Relaxed structures: F-43m BeTe(100) on P42/mmc PtS(101)

8 cells of BeTe(100) on 5 of PtS(101), with [011] along [1-1-1]; the film is strained by −1.4% and −2.6% in the plane and +1.8% along its normal. The learned potential PET-MAD placed the film on the substrate, for up to three pairs of terminations. DFT then relaxed up to 6 Å on each side of the interface, with the rest of the substrate held and the rest of the film rigid, and the same atoms of each slab alone.

The interface (56 Be, 80 Pt, 80 S and 56 Te atoms), relaxed in r2SCAN+rVV10:
272
Lattice="3.4764 7.0396 0 -13.9058 7.0396 0 0 0 56" pbc="T T F"
S -3.477 3.448 6.968
S 0 3.448 6.968
S -10.43 10.487 6.968
S -6.953 10.487 6.968
S -3.477 10.487 6.968
Pt -1.739 2.14 7.759
Pt -10.427 5.553 7.775
Pt -6.95 5.553 7.775
Pt -3.474 5.553 7.775
Pt 0.003 5.553 7.775
Pt -12.168 9.18 7.759
Pt -8.692 9.18 7.759
Pt -5.215 9.18 7.759
Pt -1.739 9.18 7.759
Pt -10.427 12.593 7.775
S 0.001 0.762 8.423
S -10.429 7.801 8.423
S -6.952 7.801 8.423
S -3.476 7.801 8.423
S 0.001 7.801 8.423
S -6.951 5.122 9.978
S -3.475 5.122 9.978
S 0.002 5.122 9.978
S -10.428 12.161 9.978
S -6.951 12.161 9.978
Pt 0 0.27 10.697
Pt -5.213 3.781 10.693
Pt -1.736 3.781 10.693
Pt 1.74 3.781 10.693
Pt -10.429 7.31 10.697
Pt -6.953 7.31 10.697
Pt -3.476 7.31 10.697
Pt 0 7.31 10.697
Pt -8.689 10.821 10.693
Pt -5.213 10.821 10.693
S -3.475 2.452 11.454
S 0.002 2.452 11.454
S -10.428 9.491 11.454
S -6.951 9.491 11.454
S -3.475 9.491 11.454
S -10.429 6.826 12.96
S -6.953 6.826 12.96
S -3.476 6.826 12.96
S 0 6.826 12.96
S -10.429 13.865 12.96
Pt -3.476 1.975 13.716
Pt 0 1.975 13.716
Pt -8.691 5.495 13.716
Pt -5.215 5.495 13.716
Pt -1.738 5.495 13.716
Pt 1.738 5.495 13.716
Pt -10.429 9.015 13.716
Pt -6.953 9.015 13.716
Pt -3.476 9.015 13.716
Pt -8.691 12.535 13.716
S -6.953 4.164 14.471
S -3.476 4.164 14.471
S 0 4.164 14.471
S -10.429 11.204 14.471
S -6.953 11.204 14.471
S 0 1.503 15.983
S -10.429 8.543 15.983
S -6.953 8.543 15.983
S -3.476 8.543 15.983
S 0 8.543 15.983
Pt -6.953 3.692 16.739
Pt -3.476 3.692 16.739
Pt 0 3.692 16.739
Pt -12.168 7.212 16.739
Pt -8.691 7.212 16.739
Pt -5.215 7.212 16.739
Pt -1.738 7.212 16.739
Pt 1.738 7.212 16.739
Pt -10.429 10.732 16.739
Pt -6.953 10.732 16.739
S -10.429 5.881 17.494
S -6.953 5.881 17.494
S -3.476 5.881 17.494
S 0 5.881 17.494
S -10.429 12.921 17.494
S -3.476 3.22 19.006
S 0 3.22 19.006
S -10.429 10.259 19.006
S -6.953 10.259 19.006
S -3.476 10.259 19.006
Pt -1.738 1.889 19.762
Pt -10.429 5.409 19.762
Pt -6.953 5.409 19.762
Pt -3.476 5.409 19.762
Pt 0 5.409 19.762
Pt -12.168 8.929 19.762
Pt -8.691 8.929 19.762
Pt -5.215 8.929 19.762
Pt -1.738 8.929 19.762
Pt -10.429 12.448 19.762
S 0 0.558 20.517
S -10.429 7.598 20.517
S -6.953 7.598 20.517
S -3.476 7.598 20.517
S 0 7.598 20.517
S -6.953 4.937 22.029
S -3.476 4.937 22.029
S 0 4.937 22.029
S -10.429 11.976 22.029
S -6.953 11.976 22.029
Pt 0 0.086 22.784
Pt -5.215 3.606 22.784
Pt -1.738 3.606 22.784
Pt 1.738 3.606 22.784
Pt -10.429 7.126 22.784
Pt -6.953 7.126 22.784
Pt -3.476 7.126 22.784
Pt 0 7.126 22.784
Pt -8.691 10.645 22.784
Pt -5.215 10.646 22.784
S -3.476 2.275 23.54
S 0 2.275 23.54
S -10.429 9.315 23.54
S -6.953 9.315 23.54
S -3.476 9.315 23.54
S -6.977 6.639 25.04
S -0.005 6.637 25.045
S -3.492 6.65 25.042
S -10.46 6.65 25.069
S -10.433 13.677 25.057
Pt -5.229 5.285 25.736
Pt -3.501 1.806 25.782
Pt 0.002 1.805 25.805
Pt -8.721 5.321 25.837
Pt -1.745 5.325 25.846
Pt -6.941 8.819 25.833
Pt -3.578 8.848 25.803
Pt -10.429 8.852 25.83
Pt 1.728 5.321 25.868
Pt -8.712 12.353 25.89
S -6.974 4 26.546
S -3.494 3.974 26.501
S -0.008 3.969 26.607
S -10.45 11.007 26.632
S -6.967 10.993 26.655
S -0.062 1.31 28.033
S -3.578 8.301 28.04
S -0.152 8.314 28
S -6.95 8.28 28.099
S -10.421 8.373 28.089
Pt -1.827 6.847 28.463
Pt 1.634 6.942 28.5
Pt -12.213 6.984 28.636
Pt -3.873 3.44 28.747
Pt -8.737 6.907 28.677
Pt -0.128 3.454 28.862
Pt -5.268 6.918 28.856
Pt -6.848 10.426 28.933
Pt -10.315 10.595 28.91
Pt -3.463 10.407 28.975
S -0.104 5.652 29.335
S -10.524 12.794 29.336
S -3.464 5.575 29.419
S -10.501 5.589 29.452
S -7.032 5.543 29.583
Be -3.852 9.187 30.745
Be -2.886 4.07 30.76
Be -9.787 6.798 30.881
Be -10.987 12.507 31.262
Te -0.934 2.928 31.519
Te -6.059 9.617 31.534
Te -9.501 10.805 31.694
Te -2.456 7.734 31.939
Te -11.623 7.858 31.864
Te -7.865 6.112 32.041
Te -4.775 4.273 32.093
Te 0.933 6.262 32.097
Be -6.9 7.972 33.249
Be -5.286 11.222 33.248
Be -8.764 13.065 33.237
Be -1.689 1.042 33.303
Be -0.024 4.42 33.277
Be -3.566 6.084 33.291
Be -10.594 9.43 33.343
Be -1.817 9.459 33.451
Te 1.664 3.439 34.737
Te -1.802 5.202 34.733
Te -5.277 6.983 34.744
Te -8.752 8.65 34.715
Te -7.038 12.16 34.668
Te -10.453 14.014 34.722
Te 0.019 8.76 34.803
Te -3.591 10.416 34.788
Be -2.638 3.475 36.196
Be -6.164 5.183 36.151
Be 2.542 5.203 36.151
Be -9.624 6.892 36.151
Be -0.898 6.951 36.156
Be -13.07 8.722 36.176
Be -4.417 8.686 36.212
Be -7.889 10.422 36.161
Te -0.925 2.542 37.604
Te -4.401 4.302 37.604
Te -7.878 6.062 37.604
Te 0.814 6.062 37.604
Te -11.354 7.821 37.604
Te -2.663 7.821 37.604
Te -6.139 9.581 37.604
Te -9.616 11.341 37.604
Be -0.056 4.302 39.033
Be -3.533 6.062 39.033
Be -7.009 7.821 39.033
Be 1.682 7.821 39.033
Be -10.486 9.581 39.033
Be -1.795 9.581 39.033
Be -5.271 11.341 39.033
Be -8.747 13.101 39.033
Te 1.683 3.422 40.476
Te -1.794 5.182 40.476
Te -5.27 6.942 40.476
Te 3.421 6.942 40.476
Te -8.747 8.701 40.476
Te -0.056 8.701 40.476
Te -3.532 10.461 40.476
Te -7.008 12.221 40.476
Be 0.813 1.662 41.905
Be -2.664 3.422 41.905
Be -6.14 5.182 41.905
Be 2.551 5.182 41.905
Be -9.617 6.941 41.905
Be -0.925 6.941 41.905
Be -4.402 8.701 41.905
Be -7.878 10.461 41.905
Te -0.925 2.542 43.348
Te -4.401 4.302 43.348
Te -7.878 6.062 43.348
Te 0.814 6.062 43.348
Te -11.354 7.821 43.348
Te -2.663 7.821 43.348
Te -6.139 9.581 43.348
Te -9.616 11.341 43.348
Be -0.056 4.302 44.778
Be -3.533 6.062 44.778
Be -7.009 7.821 44.778
Be 1.682 7.821 44.778
Be -10.486 9.581 44.778
Be -1.795 9.581 44.778
Be -5.271 11.341 44.778
Be -8.747 13.101 44.778
Te 1.66 3.438 46.246
Te -1.782 5.178 46.192
Te -5.293 6.958 46.246
Te -8.735 8.698 46.192
Te -0.079 8.718 46.246
Te -3.52 10.458 46.192
Te -7.031 12.237 46.246
Te -10.473 13.978 46.192
Be -2.582 3.456 47.732
Be -6.115 5.104 47.731
Be -0.901 6.864 47.731
Be -9.535 6.975 47.732
Be -13.068 8.624 47.731
Be -4.321 8.735 47.732
Be -7.853 10.384 47.731
Be -11.274 12.255 47.732
Be 0.315 4.122 48.418
Be -6.638 7.642 48.418
Be -1.423 9.402 48.418
Be -8.376 12.922 48.418
Te -0.932 2.396 49.187
Te -4.285 4.4 49.188
Te -7.885 5.915 49.187
Te 0.93 6.16 49.188
Te -2.67 7.675 49.187
Te -11.238 7.92 49.188
Te -6.023 9.68 49.188
Te -9.623 11.195 49.187

The strained slab of F-43m BeTe(100) alone (56 Be and 56 Te atoms), relaxed in r2SCAN+rVV10:
112
Lattice="3.4764 7.0396 0 -13.9058 7.0396 0 0 0 30.72" pbc="T T F"
Te -2.592 7.617 6.65
Te -9.544 11.137 6.648
Te -0.86 2.333 6.652
Te -4.628 4.24 6.651
Te -7.81 5.854 6.652
Te 0.592 6.001 6.651
Te -11.581 7.76 6.65
Te -6.359 9.524 6.65
Be -2.553 3.666 7.243
Be 2.287 4.672 7.242
Be -9.508 7.182 7.239
Be -4.664 8.198 7.247
Be -0.132 4.167 8.112
Be -3.609 5.928 8.11
Be -7.084 7.69 8.111
Be 1.604 7.687 8.139
Be -10.56 9.448 8.109
Be -1.87 9.447 8.138
Be -5.348 11.209 8.14
Be -8.824 12.967 8.137
Te 1.625 3.321 9.627
Te -1.887 5.013 9.627
Te -5.329 6.842 9.627
Te 3.346 6.812 9.614
Te -8.839 8.534 9.627
Te -0.134 8.564 9.616
Te -3.606 10.332 9.615
Te -7.087 12.085 9.615
Be 0.726 1.506 11.044
Be -6.226 5.026 11.044
Be -0.99 6.83 11.044
Be -7.942 10.35 11.043
Be -2.755 3.256 11.053
Be 2.492 5.08 11.052
Be -9.707 6.777 11.052
Be -4.461 8.6 11.052
Te -1 2.409 12.482
Te -4.477 4.169 12.482
Te -7.953 5.929 12.482
Te 0.738 5.929 12.482
Te -11.429 7.689 12.482
Te -2.738 7.689 12.482
Te -6.215 9.449 12.482
Te -9.691 11.209 12.482
Be -0.132 4.169 13.911
Be -3.608 5.929 13.911
Be -7.085 7.689 13.911
Be 1.606 7.689 13.911
Be -10.561 9.449 13.911
Be -1.87 9.449 13.911
Be -5.346 11.208 13.911
Be -8.823 12.968 13.911
Te 1.607 3.289 15.354
Te -1.869 5.049 15.354
Te -5.346 6.809 15.354
Te 3.345 6.809 15.354
Te -8.822 8.569 15.354
Te -0.131 8.569 15.354
Te -3.607 10.329 15.354
Te -7.084 12.089 15.354
Be 0.737 1.529 16.783
Be -2.739 3.289 16.783
Be -6.216 5.049 16.783
Be 2.476 5.049 16.783
Be -9.692 6.809 16.783
Be -1.001 6.809 16.783
Be -4.477 8.569 16.783
Be -7.954 10.329 16.783
Te -1 2.409 18.226
Te -4.477 4.169 18.226
Te -7.953 5.929 18.226
Te 0.738 5.929 18.226
Te -11.429 7.689 18.226
Te -2.738 7.689 18.226
Te -6.215 9.449 18.226
Te -9.691 11.209 18.226
Be -0.132 4.169 19.655
Be -3.608 5.929 19.655
Be -7.085 7.689 19.655
Be 1.606 7.689 19.655
Be -10.561 9.449 19.655
Be -1.87 9.449 19.655
Be -5.346 11.208 19.655
Be -8.823 12.968 19.655
Te 1.584 3.305 21.124
Te -1.857 5.046 21.07
Te -5.369 6.825 21.124
Te 3.357 6.805 21.07
Te -8.81 8.565 21.07
Te -0.154 8.585 21.124
Te -3.596 10.325 21.07
Te -7.107 12.105 21.124
Be -2.658 3.323 22.61
Be -6.191 4.972 22.609
Be -0.976 6.732 22.609
Be -9.611 6.843 22.61
Be -13.143 8.492 22.609
Be -4.396 8.603 22.61
Be -7.929 10.251 22.609
Be -11.349 12.122 22.61
Be 0.24 3.989 23.296
Be -6.713 7.509 23.296
Be -1.499 9.269 23.296
Be -8.452 12.789 23.296
Te -1.007 2.263 24.065
Te -4.36 4.267 24.066
Te -7.96 5.783 24.065
Te 0.855 6.027 24.066
Te -2.746 7.543 24.065
Te -11.313 7.787 24.066
Te -6.098 9.547 24.066
Te -9.698 11.062 24.065

The interface (56 Be, 80 Pt, 80 S and 56 Te atoms), relaxed in r2SCAN+rVV10:
272
Lattice="3.4764 7.0396 0 -13.9058 7.0396 0 0 0 57.6" pbc="T T F"
S -3.477 3.448 6.782
S 0 3.448 6.782
S -10.43 10.487 6.782
S -6.953 10.487 6.782
S -3.477 10.487 6.782
Pt -1.739 2.14 7.573
Pt -10.427 5.553 7.589
Pt -6.95 5.553 7.589
Pt -3.474 5.553 7.589
Pt 0.003 5.553 7.589
Pt -12.168 9.18 7.573
Pt -8.692 9.18 7.573
Pt -5.215 9.18 7.573
Pt -1.739 9.18 7.573
Pt -10.427 12.593 7.589
S 0.001 0.762 8.237
S -10.429 7.801 8.237
S -6.952 7.801 8.237
S -3.476 7.801 8.237
S 0.001 7.801 8.237
S -6.951 5.122 9.792
S -3.475 5.122 9.792
S 0.002 5.122 9.792
S -10.428 12.161 9.792
S -6.951 12.161 9.792
Pt 0 0.27 10.511
Pt -5.213 3.781 10.507
Pt -1.736 3.781 10.507
Pt 1.74 3.781 10.507
Pt -10.429 7.31 10.511
Pt -6.953 7.31 10.511
Pt -3.476 7.31 10.511
Pt 0 7.31 10.511
Pt -8.689 10.821 10.507
Pt -5.213 10.821 10.507
S -3.475 2.452 11.268
S 0.002 2.452 11.268
S -10.428 9.491 11.268
S -6.951 9.491 11.268
S -3.475 9.491 11.268
S -10.429 6.826 12.774
S -6.953 6.826 12.774
S -3.476 6.826 12.774
S 0 6.826 12.774
S -10.429 13.865 12.774
Pt -3.476 1.975 13.53
Pt 0 1.975 13.53
Pt -8.691 5.495 13.53
Pt -5.215 5.495 13.53
Pt -1.738 5.495 13.53
Pt 1.738 5.495 13.53
Pt -10.429 9.015 13.53
Pt -6.953 9.015 13.53
Pt -3.476 9.015 13.53
Pt -8.691 12.535 13.53
S -6.953 4.164 14.285
S -3.476 4.164 14.285
S 0 4.164 14.285
S -10.429 11.204 14.285
S -6.953 11.204 14.285
S 0 1.503 15.797
S -10.429 8.543 15.797
S -6.953 8.543 15.797
S -3.476 8.543 15.797
S 0 8.543 15.797
Pt -6.953 3.692 16.552
Pt -3.476 3.692 16.552
Pt 0 3.692 16.552
Pt -12.168 7.212 16.552
Pt -8.691 7.212 16.552
Pt -5.215 7.212 16.552
Pt -1.738 7.212 16.552
Pt 1.738 7.212 16.552
Pt -10.429 10.732 16.552
Pt -6.953 10.732 16.552
S -10.429 5.881 17.308
S -6.953 5.881 17.308
S -3.476 5.881 17.308
S 0 5.881 17.308
S -10.429 12.921 17.308
S -3.476 3.22 18.82
S 0 3.22 18.82
S -10.429 10.259 18.82
S -6.953 10.259 18.82
S -3.476 10.259 18.82
Pt -1.738 1.889 19.575
Pt -10.429 5.409 19.575
Pt -6.953 5.409 19.575
Pt -3.476 5.409 19.575
Pt 0 5.409 19.575
Pt -12.168 8.929 19.575
Pt -8.691 8.929 19.575
Pt -5.215 8.929 19.575
Pt -1.738 8.929 19.575
Pt -10.429 12.448 19.575
S 0 0.558 20.331
S -10.429 7.598 20.331
S -6.953 7.598 20.331
S -3.476 7.598 20.331
S 0 7.598 20.331
S -6.953 4.937 21.843
S -3.476 4.937 21.843
S 0 4.937 21.843
S -10.429 11.976 21.843
S -6.953 11.976 21.843
Pt 0 0.086 22.598
Pt -5.215 3.606 22.598
Pt -1.738 3.606 22.598
Pt 1.738 3.606 22.598
Pt -10.429 7.126 22.598
Pt -6.953 7.126 22.598
Pt -3.476 7.126 22.598
Pt 0 7.126 22.598
Pt -8.691 10.645 22.598
Pt -5.215 10.646 22.598
S -3.476 2.275 23.354
S 0 2.275 23.354
S -10.429 9.315 23.354
S -6.953 9.315 23.354
S -3.476 9.315 23.354
S -6.911 6.646 24.858
S -3.436 6.619 24.857
S -10.388 6.653 24.876
S 0.003 6.658 24.87
S -10.387 13.7 24.862
Pt 0.034 1.815 25.613
Pt -5.184 5.315 25.647
Pt 1.77 5.342 25.605
Pt -6.886 8.839 25.617
Pt -3.388 8.804 25.592
Pt -10.414 8.861 25.621
Pt -8.651 12.351 25.631
Pt -3.48 1.8 25.654
Pt -8.643 5.33 25.668
Pt -1.708 5.302 25.668
S -6.899 3.958 26.385
S 0.08 4.005 26.396
S -10.434 11.04 26.365
S -6.889 11.01 26.371
S -3.476 3.98 26.457
S -3.362 8.233 27.804
S 0.014 1.333 27.852
S -6.872 8.308 27.857
S 0.065 8.339 27.929
S -10.278 8.401 27.873
Pt -8.593 6.867 28.343
Pt -5.14 6.895 28.478
Pt 1.794 6.986 28.588
Pt -12.076 7.084 28.569
Pt -3.272 10.385 28.602
Pt -10.136 10.64 28.648
Pt -7.144 10.574 28.596
Pt -0.073 3.472 28.655
Pt -1.646 6.94 28.699
Pt -3.251 3.47 28.757
S -10.369 5.685 29.22
S -6.846 5.543 29.299
S -10.353 12.808 29.342
S -3.452 5.643 29.457
S 0.131 5.611 29.619
Te -1.529 2.944 30.719
Be -2.634 6.892 30.896
Te -3.423 9.166 30.933
Te -8.731 10.678 30.874
Be -9.568 12.947 31.194
Te -8.629 7.307 31.375
Be -0.089 4.754 31.673
Be -9.993 9.267 32.29
Be -1.826 1.351 32.37
Be -5.505 3.045 32.501
Be -8.68 5.472 32.786
Be -7.135 8.083 32.956
Te 1.775 3.649 33.147
Te -0.05 0.112 33.218
Te -1.665 5.884 33.204
Te -3.573 2.281 33.653
Te -5.058 7.454 33.684
Te -7.004 4.196 33.867
Te -10.678 5.757 33.872
Te -8.668 9.276 34.226
Be 0.86 2.132 34.84
Be 2.526 5.481 34.821
Be -2.558 4.131 34.91
Be -0.928 7.449 34.994
Be -4.389 9.263 35.112
Be -6.018 5.892 35.236
Be -9.634 7.383 35.312
Be -7.817 11.121 35.396
Te -0.866 3.08 36.352
Te 0.861 6.551 36.374
Te -4.279 4.853 36.512
Te -11.42 8.384 36.53
Te -2.608 8.361 36.507
Te -7.824 6.596 36.647
Te -6.057 10.122 36.62
Te -9.702 11.932 36.563
Be -1.76 1.329 37.951
Be -5.236 3.088 37.951
Be -8.713 4.848 37.951
Be -0.022 4.848 37.951
Be -12.189 6.608 37.951
Be -3.498 6.608 37.951
Be -6.975 8.368 37.951
Be -10.451 10.128 37.951
Te -0.021 0.449 39.393
Te -3.497 2.209 39.393
Te -6.974 3.968 39.393
Te 1.717 3.968 39.393
Te -10.45 5.728 39.393
Te -1.759 5.728 39.393
Te -5.236 7.488 39.393
Te -8.712 9.248 39.393
Be 0.847 2.208 40.823
Be -2.629 3.968 40.823
Be -6.105 5.728 40.823
Be 2.586 5.728 40.823
Be -9.582 7.488 40.823
Be -0.891 7.488 40.823
Be -4.367 9.248 40.823
Be -7.844 11.008 40.823
Te -0.89 3.088 42.265
Te -4.366 4.848 42.265
Te -7.843 6.608 42.265
Te 0.848 6.608 42.265
Te -11.319 8.368 42.265
Te -2.628 8.368 42.265
Te -6.105 10.128 42.265
Te -9.581 11.888 42.265
Be -1.76 1.329 43.695
Be -5.236 3.088 43.695
Be -8.713 4.848 43.695
Be -0.022 4.848 43.695
Be -12.189 6.608 43.695
Be -3.498 6.608 43.695
Be -6.975 8.368 43.695
Be -10.451 10.128 43.695
Te -0.021 0.449 45.138
Te -3.497 2.209 45.138
Te -6.974 3.968 45.138
Te 1.717 3.968 45.138
Te -10.45 5.728 45.138
Te -1.759 5.728 45.138
Te -5.236 7.488 45.138
Te -8.712 9.248 45.138
Be 0.836 2.182 46.563
Be -2.617 3.997 46.561
Be -6.117 5.701 46.563
Be 2.598 5.757 46.561
Be -9.569 7.517 46.561
Be -0.902 7.461 46.563
Be -4.355 9.277 46.561
Be -7.855 10.981 46.563
Te -0.889 3.093 48.011
Te -4.364 4.848 48.021
Te -7.842 6.613 48.011
Te 0.85 6.608 48.021
Te -11.317 8.368 48.021
Te -2.628 8.373 48.011
Te -6.103 10.128 48.021
Te -9.58 11.892 48.011
Be -2.23 1.569 49.293
Be -4.763 2.852 49.296
Be 0.452 4.612 49.296
Be -9.183 5.089 49.293
Be -11.716 6.372 49.296
Be -3.968 6.849 49.293
Be -6.501 8.132 49.296
Be -10.921 10.369 49.293
Te -3.495 2.207 51.07
Te 1.72 3.967 51.07
Te -10.448 5.727 51.07
Te -5.233 7.487 51.07

The strained slab of F-43m BeTe(100) alone (56 Be and 56 Te atoms), relaxed in r2SCAN+rVV10:
112
Lattice="3.4764 7.0396 0 -13.9058 7.0396 0 0 0 33.6" pbc="T T F"
Te -0.779 2.942 6.546
Te -7.731 6.462 6.546
Te -2.516 8.222 6.546
Te -9.469 11.742 6.547
Be -1.411 1.648 8.306
Be -0.134 4.231 8.306
Be -8.363 5.167 8.306
Be -3.148 6.927 8.306
Be -7.086 7.751 8.306
Be -1.872 9.51 8.306
Be -10.101 10.447 8.306
Be -8.825 13.03 8.307
Te 0.098 0.301 9.611
Te -3.379 2.059 9.623
Te -6.855 3.82 9.611
Te 1.835 3.819 9.623
Te -10.332 5.579 9.623
Te -1.64 5.58 9.611
Te -5.117 7.339 9.623
Te -8.593 9.1 9.611
Be 0.99 2.045 11.065
Be -2.533 3.834 11.064
Be -5.962 5.565 11.065
Be 2.681 5.594 11.064
Be -0.748 7.325 11.065
Be -9.486 7.354 11.064
Be -4.271 9.114 11.064
Be -7.701 10.845 11.065
Te -0.772 2.94 12.482
Te -4.247 4.7 12.506
Te -7.724 6.46 12.482
Te 0.967 6.46 12.506
Te -11.2 8.22 12.506
Te -2.51 8.22 12.482
Te -5.986 9.979 12.506
Te -9.463 11.739 12.482
Be -1.64 1.18 13.917
Be -5.117 2.94 13.917
Be -8.593 4.7 13.917
Be 0.098 4.7 13.917
Be -12.07 6.46 13.917
Be -3.379 6.46 13.917
Be -6.855 8.22 13.917
Be -10.332 9.98 13.917
Te 0.099 0.3 15.359
Te -3.378 2.06 15.359
Te -6.854 3.82 15.359
Te 1.837 3.82 15.359
Te -10.331 5.58 15.359
Te -1.64 5.58 15.359
Te -5.116 7.34 15.359
Te -8.592 9.1 15.359
Be 0.967 2.06 16.789
Be -2.51 3.82 16.789
Be -5.986 5.58 16.789
Be 2.705 5.58 16.789
Be -9.462 7.34 16.789
Be -0.771 7.34 16.789
Be -4.248 9.1 16.789
Be -7.724 10.86 16.789
Te -0.77 2.94 18.231
Te -4.247 4.7 18.231
Te -7.723 6.46 18.231
Te 0.968 6.46 18.231
Te -11.2 8.22 18.231
Te -2.509 8.22 18.231
Te -5.985 9.98 18.231
Te -9.462 11.74 18.231
Be -1.64 1.18 19.661
Be -5.117 2.94 19.661
Be -8.593 4.7 19.661
Be 0.098 4.7 19.661
Be -12.07 6.46 19.661
Be -3.379 6.46 19.661
Be -6.855 8.22 19.661
Be -10.332 9.98 19.661
Te 0.099 0.3 21.103
Te -3.378 2.06 21.103
Te -6.854 3.82 21.103
Te 1.837 3.82 21.103
Te -10.331 5.58 21.103
Te -1.64 5.58 21.103
Te -5.116 7.34 21.103
Te -8.592 9.1 21.103
Be 0.956 2.033 22.528
Be -2.497 3.848 22.527
Be -5.997 5.553 22.528
Be 2.718 5.608 22.527
Be -0.782 7.313 22.528
Be -9.45 7.368 22.527
Be -4.235 9.128 22.527
Be -7.735 10.833 22.528
Te -0.77 2.945 23.977
Te -4.245 4.7 23.987
Te -7.723 6.464 23.977
Te 0.97 6.46 23.987
Te -11.197 8.219 23.987
Te -2.508 8.224 23.977
Te -5.983 9.979 23.987
Te -9.461 11.744 23.977
Be -2.11 1.421 25.259
Be -4.644 2.704 25.262
Be 0.571 4.463 25.262
Be -9.063 4.941 25.259
Be -11.596 6.223 25.262
Be -3.848 6.701 25.259
Be -6.382 7.983 25.262
Be -10.801 10.22 25.259
Te -3.376 2.059 27.036
Te 1.839 3.819 27.036
Te -10.328 5.578 27.036
Te -5.114 7.338 27.036
